Relaxed crystal structures

MgMnSe2 (I-42d), relaxed in r2SCAN+rVV10:
{"group": "I-42d", "cell": {"a": 5.878, "c": 11.732}, "sites": [["Mn", "4a", 0, 0, 0], ["Mg", "4b", 0, 0, 0.5], ["Se", "8d", 0.2442, 0.25, 0.125]]}

MgMn4Se5 (I-4), relaxed in r2SCAN+rVV10:
{"group": "I-4", "cell": {"a": 9.232, "c": 5.842}, "sites": [["Mg", "2a", 0, 0, 0], ["Mn", "8g", 0.1989, 0.4015, -0.0014], ["Se", "2c", 0, 0.5, 0.25], ["Se", "8g", 0.202, 0.8983, 0.254]]}

BeMn4Se5 (I-4), relaxed in r2SCAN+rVV10:
{"group": "I-4", "cell": {"a": 8.96, "c": 5.692}, "sites": [["Be", "2a", 0, 0, 0], ["Mn", "8g", 0.2063, 0.3963, 0.0009], ["Se", "2c", 0, 0.5, 0.25], ["Se", "8g", 0.1853, 0.9109, 0.2255]]}

CdMn4Se5 (I-4), relaxed in r2SCAN+rVV10:
{"group": "I-4", "cell": {"a": 9.283, "c": 5.873}, "sites": [["Cd", "2a", 0, 0, 0], ["Mn", "8g", 0.1972, 0.4017, -0.0009], ["Se", "2c", 0, 0.5, 0.25], ["Se", "8g", 0.2067, 0.8954, 0.2618]]}

Rb2Mn2OSe2 (I4/mmm), relaxed in r2SCAN:
{"group": "I4/mmm", "cell": {"a": 4.327, "c": 17.309}, "sites": [["Rb", "4e", 0, 0, 0.1749], ["Mn", "4c", 0, 0.5, 0], ["Se", "4e", 0, 0, 0.3945], ["O", "2a", 0, 0, 0]]}

Mn2SeI2 (I-4m2), relaxed in r2SCAN:
{"group": "I-4m2", "cell": {"a": 4.222, "c": 19.105}, "sites": [["Mn", "4f", 0, 0.5, 0.0741], ["Se", "2a", 0, 0, 0], ["I", "4e", 0, 0, 0.3376]]}

Li2Mn4Se5 (I-4), relaxed in r2SCAN+rVV10:
{"group": "I-4", "cell": {"a": 9.246, "c": 5.874}, "sites": [["Li", "2a", 0, 0, 0], ["Li", "2b", 0, 0, 0.5], ["Mn", "8g", 0.1919, 0.3929, -0.0028], ["Se", "2c", 0, 0.5, 0.25], ["Se", "8g", 0.1993, 0.9014, 0.2632]]}

MgMn4Se5 (I-4), relaxed in HSE06:
{"group": "I-4", "cell": {"a": 9.36, "c": 5.922}, "sites": [["Mg", "2a", 0, 0, 0], ["Mn", "8g", 0.1996, 0.4011, -0.0011], ["Se", "2c", 0, 0.5, 0.25], ["Se", "8g", 0.2007, 0.8992, 0.2516]]}

MgMn4Se5 (Cmcm), relaxed in r2SCAN+rVV10:
{"group": "Cmcm", "cell": {"a": 19.035, "b": 6.6, "c": 6.297}, "sites": [["Mg", "4a", 0, 0, 0], ["Mn", "8e", 0.2005, 0, 0], ["Mn", "8e", 0.3995, 0, 0], ["Se", "4c", 0, 0.3345, 0.25], ["Se", "8g", 0.2002, 0.3342, 0.25], ["Se", "8g", 0.3991, 0.3327, 0.25]]}

MgMn4Se5 (P63/mmc), relaxed in r2SCAN+rVV10:
{"group": "P6_3/mmc", "cell": {"a": 3.815, "c": 31.273}, "sites": [["Mg", "2a", 0, 0, 0], ["Mn", "4f", "2/3", "1/3", 0.1006], ["Mn", "4f", "2/3", "1/3", 0.2003], ["Se", "4f", "1/3", "2/3", 0.0508], ["Se", "4e", 0, 0, 0.1506], ["Se", "2c", "1/3", "2/3", 0.25]]}
